Relaxed point defects in Hf2GeSeS4 (R3m)

Each is one defect in a periodic cell, named by the atoms that it adds and removes. Nearby atoms may have rearranged, and its site needn't be the most stable one. Unless it was free, the lattice is the bulk crystal's, which may come from another functional.

One interstitial S atom (Ge7Hf14S29Se7, charge -2), relaxed in r2SCAN+rVV10:
57
Lattice="-7.2608 -6.2881 0 1.8152 -9.4321 0 0 -2.096 16.3232" pbc="T T T"
S -3.461 -12.665 0.075
S -3.614 -6.118 0.076
S -1.932 -3.251 0.059
Hf 0.029 -10.484 1.23
Hf -1.79 -7.352 1.249
Hf -5.431 -13.63 1.272
Hf -3.611 -10.49 1.28
Hf -5.422 -7.352 1.262
Hf 0.023 -4.199 1.265
Hf -3.613 -4.196 1.961
S -5.414 -11.528 2.714
S -3.626 -8.377 2.711
S 0.013 -8.399 2.701
S 0.01 -2.118 2.698
S -1.783 -11.204 2.779
S -5.71 -5.415 2.791
S -1.517 -5.41 2.789
S -3.62 -4.174 4.418
S -3.96 -12.409 5.991
S -3.662 -6.648 5.994
S -1.507 -2.968 6.002
S -5.447 -15.703 6.091
S -1.811 -9.469 6.072
S -5.453 -9.436 6.093
S -0.034 -6.296 6.073
Hf -3.641 -4.197 6.792
Hf -5.458 -13.627 7.517
Hf -3.656 -10.499 7.527
Hf -0.015 -10.481 7.52
Hf -5.457 -7.343 7.544
Hf -1.837 -7.344 7.484
Hf -0.02 -4.197 7.516
S -3.518 -14.585 8.734
S -1.822 -11.705 8.714
S -1.974 -5.18 8.711
S -5.464 -11.523 9.01
S -3.653 -8.4 8.996
S -0.029 -8.383 8.964
S -0.008 -2.104 9.009
Ge -5.421 -15.693 11.711
Ge -1.84 -9.43 11.746
Ge -3.585 -12.56 11.801
Ge -5.465 -9.433 11.774
Ge -0.038 -6.264 11.767
Ge -3.63 -6.228 11.779
Ge -1.866 -3.185 11.789
Se 0.028 -10.458 13.127
Se -5.436 -13.604 13.159
Se -3.623 -10.451 13.217
Se -5.434 -7.308 13.174
Se -1.828 -7.34 13.192
Se -0.021 -4.186 13.218
Se -1.82 -13.624 13.296
S -5.416 -11.539 16.148
S -1.791 -11.525 16.121
S -7.242 -8.389 16.121
S 0.031 -8.404 16.126

One interstitial Se atom (Ge7Hf14S28Se8, charge -2), loosely relaxed in r2SCAN+rVV10:
57
Lattice="-7.2608 -6.2881 0 1.8152 -9.4321 0 0 -2.096 16.3232" pbc="T T T"
S -3.618 -12.6 0.043
S -5.442 -9.459 0.032
S -1.806 -9.455 0.016
S -3.63 -6.299 0.012
S 0.012 -6.299 0.011
S -1.815 -3.161 0.025
S 0.004 -0.022 0.013
Hf -5.444 -13.647 1.448
Hf -1.807 -7.35 1.441
Hf -3.628 -10.495 1.467
Hf 0 -10.499 1.464
Hf -5.447 -7.348 1.457
Hf -3.627 -4.207 1.474
Hf -0.001 -4.201 1.466
S -5.455 -11.552 2.878
S -1.812 -11.544 2.895
S -3.623 -8.391 2.883
S -0.002 -8.399 2.878
S -5.447 -5.268 2.889
S -1.812 -5.271 2.882
S -0.004 -2.105 2.887
S -1.656 -9.541 5.797
S -5.635 -9.415 5.788
S -3.48 -6.026 5.793
S -5.552 -15.639 5.874
S -3.517 -12.626 5.917
S 0.098 -6.098 5.922
S -1.796 -3.091 6.099
Hf -5.353 -7.205 6.913
Hf -3.668 -10.369 6.975
Hf -1.776 -7.342 6.998
Hf -5.403 -13.543 7.299
Hf 0.052 -10.515 7.666
Hf -0.098 -4.076 7.717
Hf -3.488 -4.03 7.739
S -3.614 -8.312 8.448
S -3.619 -14.656 8.713
S -2.217 -11.193 8.732
S -6.75 -8.089 8.677
S -5.397 -11.46 8.767
S 0.027 -8.305 8.756
S -1.827 -5.681 8.756
Se -1.733 -3.006 9.607
Ge -5.547 -15.845 11.619
Ge -1.859 -9.469 11.63
Ge -3.587 -12.719 11.798
Ge -5.602 -9.566 11.773
Ge -3.701 -6.225 11.841
Ge -0.093 -6.198 11.812
Ge -1.905 -3.522 12.295
Se -5.515 -13.726 13.08
Se -3.64 -10.514 13.089
Se -0.084 -10.547 13.14
Se -5.539 -7.414 13.108
Se -1.853 -7.394 13.169
Se 0.142 -4.311 13.544
Se -2.088 -13.775 13.581

One interstitial Hf atom (Ge7Hf15S28Se7, charge +4), loosely relaxed in r2SCAN+rVV10:
57
Lattice="-7.2608 -6.2881 0 1.8152 -9.4321 0 0 -2.096 16.3232" pbc="T T T"
Hf -3.614 -4.189 1.064
Hf -5.514 -13.564 1.385
Hf -3.673 -10.475 1.407
Hf 0.088 -10.444 1.374
Hf -5.425 -7.373 1.4
Hf -1.824 -7.418 1.383
Hf 0.018 -4.155 1.402
S -1.803 -11.616 2.825
S -0.002 -8.383 2.838
S -5.37 -5.181 2.814
S -1.891 -5.205 2.834
S -5.461 -11.523 2.859
S -3.631 -8.388 2.855
S 0.002 -2.088 2.855
Hf -3.633 -4.179 4.45
S -3.594 -12.62 5.935
S -3.629 -6.238 5.945
S -1.86 -3.19 5.942
S -5.444 -15.732 5.972
S -5.451 -9.43 5.977
S -1.822 -9.432 5.966
S 0.012 -6.297 5.952
Hf -5.475 -13.665 7.418
Hf -3.632 -10.411 7.423
Hf -0.02 -10.439 7.403
Hf -5.521 -7.367 7.434
Hf -1.765 -7.34 7.4
Hf 0.062 -4.253 7.417
Hf -3.647 -4.191 7.66
S -5.417 -11.557 8.841
S -3.629 -8.351 8.829
S -0.047 -2.137 8.828
S -3.671 -14.694 8.918
S -1.819 -11.5 8.907
S -0.006 -8.393 8.871
S -1.792 -5.264 8.907
Ge -3.644 -12.573 11.747
Ge -5.446 -9.431 11.728
Ge -5.426 -15.702 11.763
Ge -1.828 -9.442 11.763
Ge -3.645 -6.301 11.753
Ge 0.012 -6.293 11.75
Ge -1.803 -3.161 11.757
Se -1.805 -13.623 13.139
Se 0.013 -10.476 13.127
Se -1.799 -7.34 13.138
Se -5.437 -13.626 13.176
Se -3.619 -10.473 13.16
Se -5.442 -7.335 13.163
Se 0.031 -4.197 13.156
S -3.684 -14.635 16.234
S -3.624 -8.454 16.228
S -1.743 -5.197 16.219
S -1.813 -11.583 16.314
S -5.441 -11.533 16.291
S -7.205 -8.358 16.312
S -0.043 -8.355 16.308

One interstitial Ge atom (Ge8Hf14S28Se7, charge +4), loosely relaxed in r2SCAN+rVV10:
57
Lattice="-7.2608 -6.2881 0 1.8152 -9.4321 0 0 -2.096 16.3232" pbc="T T T"
S -3.63 -12.573 0.004
S -5.424 -9.432 0.006
S -3.62 -6.283 0.012
S -1.753 -9.452 0.073
S 1.773 -9.475 0.071
S -1.814 -3.069 0.068
Hf -5.459 -13.597 1.458
Hf -3.647 -10.5 1.479
Hf -5.394 -7.366 1.481
Hf -1.805 -7.274 1.483
Hf -3.679 -4.205 1.475
Hf 0.032 -4.194 1.455
Hf 0 -10.476 1.769
S -5.451 -11.524 2.903
S -3.594 -8.39 2.898
S -5.476 -5.244 2.883
S -1.816 -5.196 2.885
S -1.872 -11.559 2.977
S 0.001 -8.31 2.972
S 0.062 -2.126 2.965
S -5.449 -15.724 6.06
S -3.638 -12.584 6.056
S -5.447 -9.434 6.053
S -1.82 -9.441 6.057
S -3.635 -6.294 6.055
S -0.002 -6.293 6.054
S -1.819 -3.15 6.063
Hf -5.452 -13.627 7.468
Hf -3.641 -10.488 7.461
Hf -0.004 -10.482 7.467
Hf -5.447 -7.337 7.46
Hf -1.815 -7.342 7.457
Hf -3.637 -4.196 7.463
Hf 0 -4.196 7.462
S -1.834 -11.528 8.945
S -1.825 -5.249 8.941
S -0.002 -2.096 8.945
S -3.646 -14.678 8.957
S -5.455 -11.529 8.951
S -3.638 -8.387 8.957
S -0.014 -8.384 8.953
Ge -1.813 -3.136 11.357
Ge -5.399 -15.691 11.513
Ge -3.678 -12.54 11.518
Ge -5.422 -9.391 11.507
Ge -1.848 -9.432 11.515
Ge -3.604 -6.333 11.516
Ge -0.009 -6.343 11.521
Se -1.782 -13.605 12.856
Se -3.634 -10.465 12.941
Se 0.026 -10.501 12.867
Se -5.418 -7.313 12.936
Se -0.018 -4.177 12.855
Se -5.438 -13.627 12.952
Se -1.808 -7.356 12.95
Ge -0.012 -12.567 14.742
S 0.002 -8.375 16.319

One interstitial Ge atom (Ge8Hf14S28Se7, charge +2), loosely relaxed in r2SCAN+rVV10:
57
Lattice="-7.2608 -6.2881 0 1.8152 -9.4321 0 0 -2.096 16.3232" pbc="T T T"
S -3.628 -12.57 0.056
S 1.782 -9.467 0.126
S -5.431 -9.429 0.053
S -1.765 -9.449 0.127
S -3.624 -6.286 0.071
S 0.003 -6.282 0.051
S -1.818 -3.089 0.13
Hf -5.449 -13.601 1.499
Hf -3.647 -10.487 1.515
Hf -5.413 -7.357 1.52
Hf -1.81 -7.292 1.521
Hf -3.666 -4.204 1.519
Hf 0.022 -4.196 1.497
Hf -0.004 -10.472 1.768
S -5.451 -11.524 2.938
S -3.609 -8.386 2.939
S -5.47 -5.241 2.929
S -1.814 -5.211 2.93
S -1.868 -11.552 3.002
S 0.002 -8.317 2.999
S 0.047 -2.123 2.995
S -5.446 -15.72 5.926
S -3.637 -12.587 5.928
S -5.446 -9.443 5.917
S -1.817 -9.445 5.92
S -3.625 -6.292 5.919
S 0.004 -6.293 5.927
S -1.817 -3.154 5.926
Hf -3.643 -10.484 7.34
Hf -0.006 -10.483 7.343
Hf -5.447 -7.339 7.335
Hf -1.814 -7.346 7.341
Hf -3.636 -4.195 7.347
Hf -0.004 -4.194 7.343
Hf -5.45 -13.627 7.36
S -3.632 -14.681 8.806
S -5.458 -11.525 8.812
S -1.829 -11.526 8.799
S -3.637 -8.39 8.785
S -0.006 -8.393 8.803
S -1.822 -5.249 8.801
S -0.002 -2.095 8.79
Ge -1.811 -3.112 11.397
Ge -3.735 -12.494 11.605
Ge -5.389 -9.299 11.647
Ge -5.33 -15.692 11.665
Ge -1.884 -9.379 11.683
Ge -3.588 -6.437 11.706
Ge -0.048 -6.427 11.655
Se -1.793 -13.601 12.916
Se -0.001 -4.182 12.922
Se 0.025 -10.486 12.992
Se -5.43 -13.615 13.119
Se -3.652 -10.463 13.112
Se -1.795 -7.359 13.237
Se -5.424 -7.303 13.216
Ge 0 -12.599 14.621

S in place of one Hf atom (Ge7Hf13S29Se7, charge +2), loosely relaxed in r2SCAN+rVV10:
56
Lattice="-7.2608 -6.2881 0 1.8152 -9.4321 0 0 -2.096 16.3232" pbc="T T T"
Hf -1.742 -7.341 1.327
Hf 0.058 -4.252 1.332
Hf -3.558 -4.203 1.322
S -5.343 -13.683 1.391
Hf -3.572 -10.502 1.353
Hf 0.067 -10.492 1.39
Hf -5.379 -7.372 1.367
S -5.39 -11.637 2.72
S 0.149 -8.34 2.729
S -5.502 -5.17 2.718
S -1.747 -11.546 2.789
S -3.575 -8.415 2.804
S -1.791 -5.262 2.785
S 0.074 -2.148 2.794
S -5.495 -15.717 6.067
S -3.677 -12.572 6.066
S -5.496 -9.429 6.067
S -1.863 -9.426 6.065
S -3.683 -6.281 6.06
S -0.05 -6.285 6.066
S -1.863 -3.14 6.061
Hf -5.497 -13.615 7.472
Hf -3.682 -10.473 7.472
Hf -0.053 -10.477 7.471
Hf -5.499 -7.329 7.473
Hf -1.872 -7.325 7.47
Hf -3.68 -4.184 7.471
Hf -0.057 -4.186 7.472
S -0.059 -8.376 8.949
S -3.683 -14.663 8.952
S -5.502 -11.517 8.953
S -1.87 -11.522 8.953
S -3.686 -8.377 8.953
S -1.872 -5.233 8.954
S -0.054 -2.09 8.954
Ge -5.479 -15.699 11.66
Ge -3.664 -12.561 11.663
Ge -5.481 -9.408 11.659
Ge -1.841 -9.408 11.662
Ge -3.661 -6.271 11.675
Ge -0.025 -6.265 11.664
Ge -1.856 -3.123 11.666
Se -5.463 -13.603 13.065
Se -1.84 -13.603 13.074
Se -3.649 -10.456 13.051
Se -0.016 -10.454 13.065
Se -5.47 -7.313 13.064
Se -1.823 -7.312 13.069
Se -0.02 -4.163 13.061
S -1.762 -11.564 16.243
S -5.394 -11.53 16.228
S -3.568 -8.404 16.229
S -1.743 -5.223 16.219
S -3.638 -14.739 16.299
S 0.094 -8.447 16.265
S -7.186 -8.319 16.32

Se in place of one Hf atom (Ge7Hf13S28Se8, charge +2), relaxed in r2SCAN+rVV10:
56
Lattice="-7.2608 -6.2881 0 1.8152 -9.4321 0 0 -2.096 16.3232" pbc="T T T"
Hf -3.565 -10.488 1.322
Hf -1.773 -7.345 1.35
Hf -3.577 -4.195 1.343
Hf 0.048 -4.212 1.336
Se -5.39 -13.635 1.383
Hf 0.063 -10.496 1.365
Hf -5.389 -7.355 1.354
S -5.391 -11.576 2.752
S -1.754 -11.535 2.783
S -3.585 -8.424 2.798
S 0.086 -8.363 2.767
S -1.771 -5.256 2.783
S -5.417 -5.223 2.772
S 0.061 -2.121 2.794
S -5.482 -15.723 6.081
S -3.665 -12.576 6.084
S -5.483 -9.433 6.078
S -1.851 -9.432 6.077
S -3.67 -6.287 6.075
S -0.036 -6.289 6.081
S -1.851 -3.144 6.075
Hf -5.487 -13.625 7.492
Hf -3.671 -10.474 7.491
Hf -0.041 -10.48 7.49
Hf -5.485 -7.336 7.491
Hf -1.858 -7.332 7.488
Hf -3.665 -4.19 7.491
Hf -0.043 -4.191 7.489
S -3.67 -14.669 8.968
S -5.489 -11.524 8.968
S -1.86 -11.525 8.968
S -3.672 -8.379 8.97
S -0.047 -8.381 8.968
S -1.856 -5.239 8.97
S -0.043 -2.094 8.969
Ge -5.468 -15.704 11.669
Ge -3.656 -12.562 11.678
Ge -5.472 -9.415 11.676
Ge -1.835 -9.412 11.674
Ge -3.651 -6.275 11.688
Ge -0.021 -6.269 11.68
Ge -1.845 -3.128 11.677
Se -5.455 -13.609 13.074
Se -1.829 -13.605 13.084
Se -3.638 -10.458 13.069
Se -0.006 -10.458 13.072
Se -5.459 -7.317 13.076
Se -1.817 -7.317 13.084
Se -0.011 -4.167 13.078
S -3.581 -14.701 16.243
S -5.388 -11.539 16.216
S -1.753 -11.542 16.227
S -3.572 -8.393 16.227
S 0.058 -8.419 16.244
S -1.75 -5.233 16.216
S -7.196 -8.394 16.257

Hf in place of one S atom (Ge7Hf15S27Se7, charge +2), loosely relaxed in r2SCAN+rVV10:
56
Lattice="-7.2608 -6.2881 0 1.8152 -9.4321 0 0 -2.096 16.3232" pbc="T T T"
S -0.012 -6.284 0.027
S -3.632 -12.552 0.05
S -5.494 -9.444 0.054
S -1.817 -9.385 0.054
S 1.801 -9.402 0.083
S -3.641 -6.233 0.052
S -1.81 -3.143 0.075
Hf -0.071 -10.497 1.388
Hf -5.386 -7.385 1.375
Hf -5.431 -13.626 1.513
Hf -3.655 -10.505 1.505
Hf -1.874 -7.316 1.511
Hf -0.019 -4.344 1.452
Hf -3.638 -4.15 1.51
S -1.831 -11.519 2.941
S -3.682 -8.381 2.928
S -5.473 -11.532 2.96
S -0.06 -8.4 2.993
S -5.418 -5.263 3.017
S -1.799 -5.249 2.961
S -0.015 -1.997 3.042
Hf -5.478 -15.632 4.253
S -1.734 -9.463 5.838
S -3.664 -12.633 5.865
S -5.455 -9.382 5.869
S -3.657 -6.301 5.856
S 0.058 -6.34 5.864
S -1.773 -3.109 5.877
Hf -3.609 -10.477 7.233
Hf -1.777 -7.352 7.273
Hf -3.615 -4.222 7.278
Hf 0.003 -4.197 7.292
Hf -5.433 -13.561 7.425
Hf -0.053 -10.517 7.413
Hf -5.367 -7.37 7.384
S -3.619 -14.685 8.742
S -1.846 -11.544 8.739
S -3.6 -8.415 8.746
S -1.805 -5.263 8.715
S 0.022 -2.083 8.727
S -5.413 -11.496 8.754
S 0.011 -8.392 8.758
Ge -5.462 -15.73 11.788
Ge -3.629 -12.57 11.78
Ge -5.453 -9.432 11.769
Ge -1.811 -9.427 11.794
Ge -3.63 -6.287 11.782
Ge -0.015 -6.285 11.767
Ge -1.825 -3.128 11.783
Se -5.441 -13.607 13.184
Se -1.81 -13.617 13.198
Se -3.628 -10.473 13.194
Se 0.001 -10.476 13.226
Se -5.434 -7.34 13.192
Se -1.805 -7.327 13.208
Se 0.006 -4.185 13.186

Hf in place of one S atom (Ge7Hf15S27Se7, charge +4), loosely relaxed in r2SCAN+rVV10:
56
Lattice="-7.2608 -6.2881 0 1.8152 -9.4321 0 0 -2.096 16.3232" pbc="T T T"
Hf -3.631 -10.49 1.277
Hf -1.775 -7.349 1.334
Hf -3.637 -4.245 1.358
Hf -0.034 -4.201 1.37
Hf -5.369 -7.389 1.529
Hf -5.452 -13.554 1.553
Hf -0.09 -10.537 1.553
S -1.896 -11.564 2.821
S -5.431 -11.481 2.826
S -3.583 -8.446 2.812
S -0.013 -8.392 2.849
S -5.451 -5.253 2.839
S -1.824 -5.272 2.79
S -0.002 -2.105 2.826
S -5.448 -15.709 6.109
S -3.626 -12.572 6.09
S -5.438 -9.424 6.108
S -1.793 -9.399 6.126
S -3.612 -6.303 6.128
S -0.027 -6.286 6.126
S -1.811 -3.14 6.118
Hf -5.45 -13.596 7.503
Hf -3.613 -10.475 7.501
Hf 0.005 -10.482 7.525
Hf -5.459 -7.318 7.519
Hf -3.646 -4.188 7.506
Hf 0.017 -4.173 7.518
Hf -1.818 -7.328 7.565
S -3.65 -14.655 8.982
S -5.435 -11.507 8.971
S -1.814 -11.529 8.979
S -3.628 -8.405 9.046
S 0 -2.089 8.973
S 0.019 -8.338 9.072
S -1.86 -5.232 9.061
Ge -1.932 -9.432 11.533
Ge 0.092 -6.33 11.466
Ge -3.582 -6.176 11.462
Ge -3.614 -12.524 11.577
Ge -5.395 -15.77 11.719
Ge -5.496 -9.453 11.837
Ge -1.745 -3.135 11.773
Se -1.781 -7.275 12.846
Se -5.433 -13.607 12.993
Se -1.807 -13.629 13.02
Se -3.598 -10.456 13.119
Se 0.012 -10.436 13.241
Se -5.432 -7.332 13.31
Se -0.017 -4.182 13.411
Hf -0.022 -2.023 14.734
S -1.722 -11.58 16.234
S -3.7 -14.762 16.259
S -5.481 -11.465 16.272
S -3.696 -8.419 16.258
S 0.065 -8.446 16.254
S -1.796 -5.191 16.283

Hf in place of one Se atom (Ge7Hf15S28Se6, charge +4), loosely relaxed in r2SCAN+rVV10:
56
Lattice="-7.2608 -6.2881 0 1.8152 -9.4321 0 0 -2.096 16.3232" pbc="T T T"
Hf -5.378 -13.632 1.402
Hf -3.543 -10.544 1.412
Hf 0.022 -10.404 1.387
Hf -1.891 -7.38 1.398
Hf -5.455 -7.294 1.378
Hf -3.627 -4.22 1.368
Hf 0.01 -4.189 1.681
S -1.755 -11.56 2.806
S -3.671 -8.404 2.791
S 0.004 -8.338 2.785
S -5.424 -5.245 2.82
S -5.392 -11.551 2.884
S -1.848 -5.272 2.864
S 0.007 -2.04 2.864
S -5.418 -15.744 6.043
S -5.429 -9.446 6.046
S -3.601 -6.31 6.042
S -3.576 -12.608 6.05
S -1.789 -9.468 6.054
S 0.035 -6.301 6.051
S -1.79 -3.144 6.073
Hf -5.411 -13.64 7.45
Hf -5.411 -7.35 7.447
Hf -3.622 -10.501 7.451
Hf 0.038 -10.474 7.476
Hf -1.786 -7.357 7.456
Hf -3.587 -4.228 7.469
Hf 0.021 -4.214 7.472
S -3.598 -14.694 8.943
S -5.423 -11.545 8.922
S -3.617 -8.41 8.925
S 0.021 -8.398 8.926
S -1.782 -5.261 8.936
S -1.807 -11.553 9
S 0.032 -2.085 8.968
Ge -5.419 -9.513 11.484
Ge -1.754 -9.433 11.546
Ge -1.768 -3.186 11.461
Ge -5.354 -15.573 11.591
Ge -3.754 -12.712 11.562
Ge -3.548 -6.313 11.551
Ge 0.362 -6.634 11.962
Se -1.838 -13.58 12.877
Se -3.618 -10.603 12.888
Se 0.125 -10.444 12.887
Se -5.435 -7.338 12.905
Se 0.03 -4.245 13.039
Se -1.819 -7.374 13.191
Hf 0.024 -6.295 14.734
S -3.626 -8.395 16.248
S -3.614 -14.67 16.253
S -5.472 -11.583 16.263
S -1.806 -11.533 16.262
S -7.245 -8.372 16.252
S 0.029 -8.315 16.268
S -1.769 -5.262 16.251

Ge in place of one Hf atom (Ge8Hf13S28Se7, charge -2), loosely relaxed in r2SCAN+rVV10:
56
Lattice="-7.2608 -6.2881 0 1.8152 -9.4321 0 0 -2.096 16.3232" pbc="T T T"
S -3.599 -12.576 0.018
S -1.812 -9.417 0.005
S -7.244 -6.304 0.029
S -0.009 -6.285 0.034
S -1.799 -3.128 0.009
Ge -5.443 -13.615 1.445
Hf -3.647 -10.494 1.436
Hf 0.025 -10.451 1.441
Hf -5.433 -7.311 1.429
Hf -3.647 -4.193 1.427
Hf 0.006 -4.211 1.45
Hf -1.79 -7.337 1.455
S -5.441 -11.514 2.854
S -1.804 -11.538 2.87
S -3.628 -8.396 2.881
S -0.014 -8.373 2.867
S -5.416 -5.245 2.854
S -1.808 -5.231 2.891
S -0.001 -2.087 2.882
S -5.446 -15.716 5.896
S -3.631 -12.572 5.896
S -5.444 -9.431 5.898
S -1.815 -9.427 5.897
S -3.633 -6.284 5.9
S 0.001 -6.285 5.898
S -1.815 -3.139 5.903
Hf -5.449 -13.625 7.318
Hf -3.631 -10.483 7.321
Hf -0.003 -10.478 7.32
Hf -5.452 -7.34 7.319
Hf -1.819 -7.337 7.322
Hf -3.638 -4.193 7.322
Hf 0 -4.195 7.321
S -3.64 -14.678 8.775
S -5.45 -11.533 8.776
S -1.821 -11.531 8.777
S -3.639 -8.388 8.775
S -0.007 -8.385 8.776
S -1.824 -5.242 8.774
S -0.01 -2.1 8.775
Ge -5.45 -15.726 11.792
Ge -3.636 -12.584 11.789
Ge -5.453 -9.433 11.791
Ge -1.815 -9.434 11.791
Ge -3.634 -6.294 11.797
Ge -0.004 -6.292 11.795
Ge -1.821 -3.147 11.792
Se -5.437 -13.628 13.222
Se -1.809 -13.624 13.221
Se -3.621 -10.481 13.213
Se 0.008 -10.48 13.223
Se -5.44 -7.337 13.225
Se -1.805 -7.337 13.226
Se 0.006 -4.19 13.222
S -5.428 -11.531 16.316
S -3.617 -8.393 16.31
